Relaxed crystal structures

Ca2Pd9Ge3 (C2/c), relaxed in r2SCAN:
{"group": "C2/c", "cell": {"a": 13.327, "b": 7.681, "c": 10.108, "beta": 116.13}, "sites": [["Ca", "8f", 0.1704, 0.0861, 0.2491], ["Pd", "4e", 0, 0.3708, 0.25], ["Pd", "8f", 0.0585, 0.0749, 0.9238], ["Pd", "8f", 0.0986, 0.4118, 0.0398], ["Pd", "8f", 0.1056, 0.3148, 0.7469], ["Pd", "8f", 0.229, 0.4131, 0.428], ["Ge", "4c", 0.25, 0.25, 0], ["Ge", "8f", 0.0858, 0.2409, 0.4991]]}

PdGeSb (P21/c), relaxed in r2SCAN:
{"group": "P2_1/c", "cell": {"a": 6.629, "b": 6.495, "c": 6.603, "beta": 120.17}, "sites": [["Pd", "4e", 0.2222, 0.0073, 0.0026], ["Ge", "4e", 0.155, 0.1402, 0.3234], ["Sb", "4e", 0.3376, 0.6257, 0.1862]]}

PdGeSb (Pbca), relaxed in r2SCAN:
{"group": "Pbca", "cell": {"a": 6.493, "b": 6.56, "c": 11.459}, "sites": [["Pd", "8c", 0.0016, 0.1098, 0.3897], ["Ge", "8c", 0.8527, 0.2578, 0.0779], ["Sb", "8c", 0.1196, -0.0119, 0.1727]]}

La3Pd7Ge4 (Immm), relaxed in r2SCAN:
{"group": "Immm", "cell": {"a": 4.215, "b": 9.7, "c": 13.318}, "sites": [["La", "2a", 0, 0, 0], ["La", "4i", 0, 0, 0.3139], ["Pd", "2d", 0.5, 0, 0.5], ["Pd", "4h", 0, 0.2381, 0.5], ["Pd", "8l", 0, 0.3394, 0.3067], ["Ge", "8l", 0, 0.2814, 0.1179]]}
